Relaxed crystal structures

Al4Si4C7 (R-3m), relaxed in r2SCAN:
{"group": "R-3m", "cell": {"a": 3.192, "c": 55.342}, "sites": [["C", "3a", 0, 0, 0], ["Al", "6c", 0, 0, 0.3152], ["C", "6c", 0, 0, 0.2799], ["Si", "6c", 0, 0, 0.0643], ["C", "6c", 0, 0, 0.0986], ["Si", "6c", 0, 0, 0.2235], ["C", "6c", 0, 0, 0.1899], ["Al", "6c", 0, 0, 0.1499]]}

LiSiC (P-3m1), relaxed in r2SCAN:
{"group": "P-3m1", "cell": {"a": 3.079, "c": 9.162}, "sites": [["Si", "2c", 0, 0, 0.1311], ["C", "2d", "1/3", "2/3", 0.1971], ["Li", "2d", "1/3", "2/3", 0.6596]]}

ZnSi2C2 (R-3m), relaxed in r2SCAN:
{"group": "R-3m", "cell": {"a": 3.111, "c": 22.352}, "sites": [["Zn", "3a", 0, 0, 0], ["C", "6c", 0, 0, 0.0875], ["Si", "6c", 0, 0, 0.4463]]}

ZnSi2C2 (R3m), relaxed in r2SCAN:
{"group": "R3m", "cell": {"a": 3.087, "c": 22.429}, "sites": [["Zn", "3a", 0, 0, 0], ["C", "3a", 0, 0, 0.0881], ["Si", "3a", 0, 0, 0.4465], ["C", "3a", 0, 0, 0.5322], ["Si", "3a", 0, 0, 0.8926]]}

BeSi2C2 (R3m), relaxed in r2SCAN:
{"group": "R3m", "cell": {"a": 3.085, "c": 21.109}, "sites": [["Be", "3a", 0, 0, 0], ["C", "3a", 0, 0, 0.0785], ["Si", "3a", 0, 0, 0.44], ["C", "3a", 0, 0, 0.5299], ["Si", "3a", 0, 0, 0.8934]]}

BeSi2C2 (P3m1), relaxed in r2SCAN:
{"group": "P3m1", "cell": {"a": 3.012, "c": 6.637}, "sites": [["Be", "1a", 0, 0, 0], ["C", "1b", "1/3", "2/3", 0.1602], ["Si", "1c", "2/3", "1/3", 0.2794], ["C", "1c", "2/3", "1/3", 0.5527], ["Si", "1a", 0, 0, 0.6618]]}

HgSi4C4 (P3m1), relaxed in r2SCAN:
{"group": "P3m1", "cell": {"a": 3.095, "c": 12.878}, "sites": [["Hg", "1a", 0, 0, 0], ["C", "1a", 0, 0, 0.172], ["Si", "1b", "1/3", "2/3", 0.2159], ["C", "1b", "1/3", "2/3", 0.3653], ["Si", "1a", 0, 0, 0.4118], ["C", "1a", 0, 0, 0.5608], ["Si", "1b", "1/3", "2/3", 0.6076], ["C", "1b", "1/3", "2/3", 0.7568], ["Si", "1a", 0, 0, 0.8036]]}

HgSi18C18 (P3m1), relaxed in r2SCAN:
{"group": "P3m1", "cell": {"a": 3.081, "c": 48.175}, "sites": [["Hg", "1a", 0, 0, 0.0002], ["C", "1a", 0, 0, 0.0459], ["Si", "1b", "1/3", "2/3", 0.0579], ["C", "1b", "1/3", "2/3", 0.0974], ["Si", "1c", "2/3", "1/3", 0.1103], ["C", "1c", "2/3", "1/3", 0.1497], ["Si", "1a", 0, 0, 0.1626], ["C", "1a", 0, 0, 0.2019], ["Si", "1b", "1/3", "2/3", 0.2148], ["C", "1b", "1/3", "2/3", 0.2541], ["Si", "1c", "2/3", "1/3", 0.267], ["C", "1c", "2/3", "1/3", 0.3063], ["Si", "1a", 0, 0, 0.3192], ["C", "1a", 0, 0, 0.3585], ["Si", "1b", "1/3", "2/3", 0.3715], ["C", "1b", "1/3", "2/3", 0.4109], ["Si", "1a", 0, 0, 0.4239], ["C", "1a", 0, 0, 0.4633], ["Si", "1b", "1/3", "2/3", 0.4762], ["C", "1b", "1/3", "2/3", 0.5156], ["Si", "1a", 0, 0, 0.5286], ["C", "1a", 0, 0, 0.568], ["Si", "1b", "1/3", "2/3", 0.581], ["C", "1b", "1/3", "2/3", 0.6204], ["Si", "1a", 0, 0, 0.6334], ["C", "1a", 0, 0, 0.6728], ["Si", "1b", "1/3", "2/3", 0.6857], ["C", "1b", "1/3", "2/3", 0.7251], ["Si", "1a", 0, 0, 0.7381], ["C", "1a", 0, 0, 0.7775], ["Si", "1b", "1/3", "2/3", 0.7905], ["C", "1b", "1/3", "2/3", 0.8299], ["Si", "1a", 0, 0, 0.8429], ["C", "1a", 0, 0, 0.8823], ["Si", "1b", "1/3", "2/3", 0.8953], ["C", "1b", "1/3", "2/3", 0.9348], ["Si", "1a", 0, 0, 0.9478]]}

HgSi18C18 (P-3m1), relaxed in r2SCAN:
{"group": "P-3m1", "cell": {"a": 3.08, "c": 48.382}, "sites": [["Hg", "1a", 0, 0, 0], ["Si", "2c", 0, 0, 0.053], ["C", "2d", "1/3", "2/3", 0.0662], ["Si", "2d", "1/3", "2/3", 0.1053], ["C", "2c", 0, 0, 0.1185], ["Si", "2c", 0, 0, 0.1575], ["C", "2d", "1/3", "2/3", 0.1707], ["Si", "2d", "1/3", "2/3", 0.2096], ["C", "2d", "1/3", "2/3", 0.7774], ["Si", "2d", "1/3", "2/3", 0.7384], ["C", "2d", "1/3", "2/3", 0.2748], ["Si", "2d", "1/3", "2/3", 0.3137], ["C", "2c", 0, 0, 0.3267], ["Si", "2c", 0, 0, 0.3658], ["C", "2d", "1/3", "2/3", 0.3789], ["Si", "2d", "1/3", "2/3", 0.4179], ["C", "2d", "1/3", "2/3", 0.5691], ["Si", "2d", "1/3", "2/3", 0.5302], ["C", "2c", 0, 0, 0.4832]]}

AuSi3C4As (P3m1), relaxed in r2SCAN:
{"group": "P3m1", "cell": {"a": 3.095, "c": 12.932}, "sites": [["Au", "1a", 0, 0, 0], ["C", "1a", 0, 0, 0.1651], ["Si", "1b", "1/3", "2/3", 0.2055], ["C", "1b", "1/3", "2/3", 0.357], ["Si", "1a", 0, 0, 0.4006], ["C", "1a", 0, 0, 0.5517], ["Si", "1b", "1/3", "2/3", 0.5946], ["C", "1b", "1/3", "2/3", 0.7443], ["As", "1a", 0, 0, 0.8117]]}

HgSi32C32 (P-3m1), relaxed in r2SCAN:
{"group": "P-3m1", "cell": {"a": 3.077, "c": 83.809}, "sites": [["Hg", "1a", 0, 0, 0], ["Si", "2c", 0, 0, 0.0306], ["C", "2d", "1/3", "2/3", 0.0382], ["Si", "2d", "1/3", "2/3", 0.0608], ["C", "2c", 0, 0, 0.0684], ["Si", "2c", 0, 0, 0.091], ["C", "2d", "1/3", "2/3", 0.0985], ["Si", "2d", "1/3", "2/3", 0.1211], ["C", "2c", 0, 0, 0.1287], ["Si", "2c", 0, 0, 0.1512], ["C", "2d", "1/3", "2/3", 0.1588], ["Si", "2d", "1/3", "2/3", 0.1813], ["C", "2c", 0, 0, 0.1889], ["Si", "2c", 0, 0, 0.2115], ["C", "2d", "1/3", "2/3", 0.219], ["Si", "2d", "1/3", "2/3", 0.2416], ["C", "2c", 0, 0, 0.2491], ["Si", "2c", 0, 0, 0.2717], ["C", "2d", "1/3", "2/3", 0.2793], ["Si", "2d", "1/3", "2/3", 0.3018], ["C", "2c", 0, 0, 0.3094], ["Si", "2c", 0, 0, 0.3319], ["C", "2d", "1/3", "2/3", 0.3395], ["Si", "2d", "1/3", "2/3", 0.3621], ["C", "2c", 0, 0, 0.3696], ["Si", "2c", 0, 0, 0.3922], ["C", "2d", "1/3", "2/3", 0.3998], ["Si", "2d", "1/3", "2/3", 0.4223], ["C", "2c", 0, 0, 0.4299], ["Si", "2c", 0, 0, 0.4524], ["C", "2d", "1/3", "2/3", 0.46], ["Si", "2d", "1/3", "2/3", 0.4825], ["C", "2c", 0, 0, 0.4903]]}

LiSi5C5 (P3m1), relaxed in r2SCAN:
{"group": "P3m1", "cell": {"a": 3.079, "c": 29.1}, "sites": [["C", "1a", 0, 0, 0], ["Si", "1b", "1/3", "2/3", 0.022], ["C", "1b", "1/3", "2/3", 0.0875], ["Si", "1a", 0, 0, 0.1087], ["C", "1a", 0, 0, 0.1741], ["Si", "1b", "1/3", "2/3", 0.1954], ["C", "1b", "1/3", "2/3", 0.2607], ["Si", "1a", 0, 0, 0.2822], ["C", "1a", 0, 0, 0.3475], ["Si", "1b", "1/3", "2/3", 0.3689], ["C", "1b", "1/3", "2/3", 0.4342], ["Si", "1a", 0, 0, 0.4556], ["C", "1a", 0, 0, 0.5209], ["Si", "1b", "1/3", "2/3", 0.5423], ["C", "1b", "1/3", "2/3", 0.6076], ["Si", "1a", 0, 0, 0.629], ["C", "1a", 0, 0, 0.6943], ["Si", "1b", "1/3", "2/3", 0.7155], ["C", "1b", "1/3", "2/3", 0.7806], ["Si", "1c", "2/3", "1/3", 0.8028], ["Li", "1a", 0, 0, 0.8719], ["Li", "1c", "2/3", "1/3", 0.9586]]}

LiSi6C6 (P3m1), relaxed in r2SCAN:
{"group": "P3m1", "cell": {"a": 3.08, "c": 34.06}, "sites": [["C", "1a", 0, 0, 0], ["Si", "1b", "1/3", "2/3", 0.0188], ["C", "1b", "1/3", "2/3", 0.0745], ["Si", "1c", "2/3", "1/3", 0.0929], ["C", "1c", "2/3", "1/3", 0.1486], ["Si", "1b", "1/3", "2/3", 0.1668], ["C", "1b", "1/3", "2/3", 0.2223], ["Si", "1a", 0, 0, 0.2408], ["C", "1a", 0, 0, 0.2965], ["Si", "1b", "1/3", "2/3", 0.3147], ["C", "1b", "1/3", "2/3", 0.3702], ["Si", "1c", "2/3", "1/3", 0.3886], ["C", "1c", "2/3", "1/3", 0.4441], ["Si", "1a", 0, 0, 0.4625], ["C", "1a", 0, 0, 0.5182], ["Si", "1c", "2/3", "1/3", 0.5365], ["C", "1c", "2/3", "1/3", 0.592], ["Si", "1b", "1/3", "2/3", 0.6103], ["C", "1b", "1/3", "2/3", 0.6658], ["Si", "1a", 0, 0, 0.6843], ["C", "1a", 0, 0, 0.74], ["Si", "1b", "1/3", "2/3", 0.7582], ["C", "1b", "1/3", "2/3", 0.8137], ["Si", "1c", "2/3", "1/3", 0.8328], ["Li", "1a", 0, 0, 0.8919], ["Li", "1c", "2/3", "1/3", 0.9649]]}

LiSi6C6 (P3m1), relaxed in r2SCAN:
{"group": "P3m1", "cell": {"a": 3.08, "c": 34.523}, "sites": [["C", "1a", 0, 0, 0], ["Si", "1b", "1/3", "2/3", 0.0184], ["C", "1b", "1/3", "2/3", 0.0735], ["Si", "1c", "2/3", "1/3", 0.0915], ["C", "1c", "2/3", "1/3", 0.1465], ["Si", "1b", "1/3", "2/3", 0.1645], ["C", "1b", "1/3", "2/3", 0.2193], ["Si", "1a", 0, 0, 0.2373], ["C", "1a", 0, 0, 0.2921], ["Si", "1c", "2/3", "1/3", 0.3103], ["C", "1c", "2/3", "1/3", 0.3653], ["Si", "1a", 0, 0, 0.3833], ["C", "1a", 0, 0, 0.4381], ["Si", "1b", "1/3", "2/3", 0.4562], ["C", "1b", "1/3", "2/3", 0.5112], ["Si", "1a", 0, 0, 0.5292], ["C", "1a", 0, 0, 0.584], ["Si", "1c", "2/3", "1/3", 0.602], ["C", "1c", "2/3", "1/3", 0.6568], ["Si", "1b", "1/3", "2/3", 0.675], ["C", "1b", "1/3", "2/3", 0.73], ["Si", "1c", "2/3", "1/3", 0.7479], ["C", "1c", "2/3", "1/3", 0.8027], ["Si", "1a", 0, 0, 0.8215], ["Li", "1b", "1/3", "2/3", 0.8803], ["Li", "1c", "2/3", "1/3", 0.9649]]}

Li2Si13C13 (R3m), relaxed in PBEsol:
{"group": "R3m", "cell": {"a": 3.082, "c": 109.273}, "sites": [["C", "3a", 0, 0, 0], ["Si", "3a", 0, 0, 0.3393], ["C", "3a", 0, 0, 0.3566], ["Si", "3a", 0, 0, 0.6956], ["C", "3a", 0, 0, 0.7129], ["Si", "3a", 0, 0, 0.052], ["C", "3a", 0, 0, 0.0693], ["Si", "3a", 0, 0, 0.4083], ["C", "3a", 0, 0, 0.4256], ["Si", "3a", 0, 0, 0.7647], ["C", "3a", 0, 0, 0.782], ["Si", "3a", 0, 0, 0.121], ["C", "3a", 0, 0, 0.1383], ["Si", "3a", 0, 0, 0.4774], ["C", "3a", 0, 0, 0.4947], ["Si", "3a", 0, 0, 0.8337], ["C", "3a", 0, 0, 0.851], ["Si", "3a", 0, 0, 0.1901], ["C", "3a", 0, 0, 0.2074], ["Si", "3a", 0, 0, 0.5464], ["C", "3a", 0, 0, 0.5637], ["Si", "3a", 0, 0, 0.9028], ["C", "3a", 0, 0, 0.9201], ["Si", "3a", 0, 0, 0.2591], ["C", "3a", 0, 0, 0.2764], ["Si", "3a", 0, 0, 0.6157], ["Li", "3a", 0, 0, 0.9675], ["Li", "3a", 0, 0, 0.6559]]}

NaLiSi12C12 (P3m1), relaxed in r2SCAN:
{"group": "P3m1", "cell": {"a": 3.085, "c": 35.074}, "sites": [["C", "1a", 0, 0, 0], ["Si", "1b", "1/3", "2/3", 0.0182], ["C", "1b", "1/3", "2/3", 0.0723], ["Si", "1c", "2/3", "1/3", 0.0901], ["C", "1c", "2/3", "1/3", 0.1442], ["Si", "1b", "1/3", "2/3", 0.1619], ["C", "1b", "1/3", "2/3", 0.2158], ["Si", "1a", 0, 0, 0.2337], ["C", "1a", 0, 0, 0.2877], ["Si", "1b", "1/3", "2/3", 0.3055], ["C", "1b", "1/3", "2/3", 0.3594], ["Si", "1c", "2/3", "1/3", 0.3771], ["C", "1c", "2/3", "1/3", 0.431], ["Si", "1a", 0, 0, 0.4489], ["C", "1a", 0, 0, 0.503], ["Si", "1c", "2/3", "1/3", 0.5207], ["C", "1c", "2/3", "1/3", 0.5746], ["Si", "1b", "1/3", "2/3", 0.5924], ["C", "1b", "1/3", "2/3", 0.6463], ["Si", "1a", 0, 0, 0.6642], ["C", "1a", 0, 0, 0.7183], ["Si", "1b", "1/3", "2/3", 0.736], ["C", "1b", "1/3", "2/3", 0.7899], ["Si", "1c", "2/3", "1/3", 0.8078], ["Na", "1a", 0, 0, 0.8762], ["Li", "1c", "2/3", "1/3", 0.9656]]}

Li2Si13C13 (P3m1), relaxed in PBEsol:
{"group": "P3m1", "cell": {"a": 3.081, "c": 36.065}, "sites": [["C", "1a", 0, 0, 0], ["Si", "1b", "1/3", "2/3", 0.018], ["C", "1b", "1/3", "2/3", 0.0706], ["Si", "1c", "2/3", "1/3", 0.0879], ["C", "1c", "2/3", "1/3", 0.1405], ["Si", "1b", "1/3", "2/3", 0.1577], ["C", "1b", "1/3", "2/3", 0.2102], ["Si", "1a", 0, 0, 0.2275], ["C", "1a", 0, 0, 0.2802], ["Si", "1b", "1/3", "2/3", 0.2973], ["C", "1b", "1/3", "2/3", 0.3498], ["Si", "1c", "2/3", "1/3", 0.3672], ["C", "1c", "2/3", "1/3", 0.4198], ["Si", "1b", "1/3", "2/3", 0.437], ["C", "1b", "1/3", "2/3", 0.4895], ["Si", "1a", 0, 0, 0.5068], ["C", "1a", 0, 0, 0.5595], ["Si", "1b", "1/3", "2/3", 0.5766], ["C", "1b", "1/3", "2/3", 0.6291], ["Si", "1c", "2/3", "1/3", 0.6465], ["C", "1c", "2/3", "1/3", 0.6991], ["Si", "1b", "1/3", "2/3", 0.7163], ["C", "1b", "1/3", "2/3", 0.7688], ["Si", "1a", 0, 0, 0.786], ["C", "1a", 0, 0, 0.8384], ["Si", "1c", "2/3", "1/3", 0.856], ["Li", "1a", 0, 0, 0.9057], ["Li", "1c", "2/3", "1/3", 0.9675]]}

MgSi7C7 (P3m1), relaxed in PBEsol:
{"group": "P3m1", "cell": {"a": 3.087, "c": 20.044}, "sites": [["C", "1a", 0, 0, 0], ["Si", "1b", "1/3", "2/3", 0.0279], ["C", "1b", "1/3", "2/3", 0.1236], ["Si", "1c", "2/3", "1/3", 0.154], ["C", "1c", "2/3", "1/3", 0.2494], ["Si", "1b", "1/3", "2/3", 0.2794], ["C", "1b", "1/3", "2/3", 0.3746], ["Si", "1a", 0, 0, 0.4048], ["C", "1a", 0, 0, 0.5001], ["Si", "1c", "2/3", "1/3", 0.5305], ["C", "1c", "2/3", "1/3", 0.6259], ["Si", "1a", 0, 0, 0.6558], ["C", "1a", 0, 0, 0.751], ["Si", "1b", "1/3", "2/3", 0.7826], ["Mg", "1a", 0, 0, 0.8951]]}

MgSi7C7 (P3m1), relaxed in PBEsol:
{"group": "P3m1", "cell": {"a": 3.073, "c": 19.723}, "sites": [["C", "1a", 0, 0, 0], ["Si", "1b", "1/3", "2/3", 0.0342], ["C", "1b", "1/3", "2/3", 0.1299], ["Si", "1c", "2/3", "1/3", 0.162], ["C", "1c", "2/3", "1/3", 0.2579], ["Si", "1b", "1/3", "2/3", 0.29], ["C", "1b", "1/3", "2/3", 0.3859], ["Si", "1c", "2/3", "1/3", 0.4178], ["C", "1c", "2/3", "1/3", 0.5134], ["Si", "1a", 0, 0, 0.5456], ["C", "1a", 0, 0, 0.6415], ["Si", "1c", "2/3", "1/3", 0.6732], ["C", "1c", "2/3", "1/3", 0.7688], ["Si", "1b", "1/3", "2/3", 0.8024], ["Mg", "1c", "2/3", "1/3", 0.9179]]}

MgSi10C10 (P3m1), relaxed in PBEsol:
{"group": "P3m1", "cell": {"a": 3.073, "c": 27.109}, "sites": [["Mg", "1a", 0, 0, -0.0001], ["C", "1b", "1/3", "2/3", 0.0584], ["Si", "1c", "2/3", "1/3", 0.0836], ["C", "1c", "2/3", "1/3", 0.1531], ["Si", "1a", 0, 0, 0.1765], ["C", "1a", 0, 0, 0.2463], ["Si", "1c", "2/3", "1/3", 0.27], ["Si", "1c", "2/3", "1/3", 0.3578], ["C", "1b", "1/3", "2/3", 0.3814], ["Si", "1b", "1/3", "2/3", 0.4513], ["C", "1c", "2/3", "1/3", 0.4747], ["Si", "1c", "2/3", "1/3", 0.5442], ["C", "1a", 0, 0, 0.5674], ["Si", "1a", 0, 0, 0.6372], ["C", "1c", "2/3", "1/3", 0.6605], ["Si", "1c", "2/3", "1/3", 0.7303], ["C", "1a", 0, 0, 0.7537], ["Si", "1a", 0, 0, 0.8233], ["C", "1b", "1/3", "2/3", 0.8465], ["Si", "1b", "1/3", "2/3", 0.9161], ["C", "1c", "2/3", "1/3", 0.9412]]}

MgSi12C12 (P-6m2), relaxed in r2SCAN:
{"group": "P-6m2", "cell": {"a": 3.073, "c": 32.258}, "sites": [["Mg", "1a", 0, 0, 0], ["C", "2h", "1/3", "2/3", 0.0514], ["Si", "2i", "2/3", "1/3", 0.0722], ["C", "2i", "2/3", "1/3", 0.1306], ["Si", "2g", 0, 0, 0.1503], ["C", "2g", 0, 0, 0.2089], ["Si", "2i", "2/3", "1/3", 0.2284], ["C", "2i", "2/3", "1/3", 0.2868], ["Si", "2h", "1/3", "2/3", 0.3066], ["C", "2h", "1/3", "2/3", 0.3652], ["Si", "2i", "2/3", "1/3", 0.3846], ["C", "2i", "2/3", "1/3", 0.4431], ["Si", "2g", 0, 0, 0.4629]]}
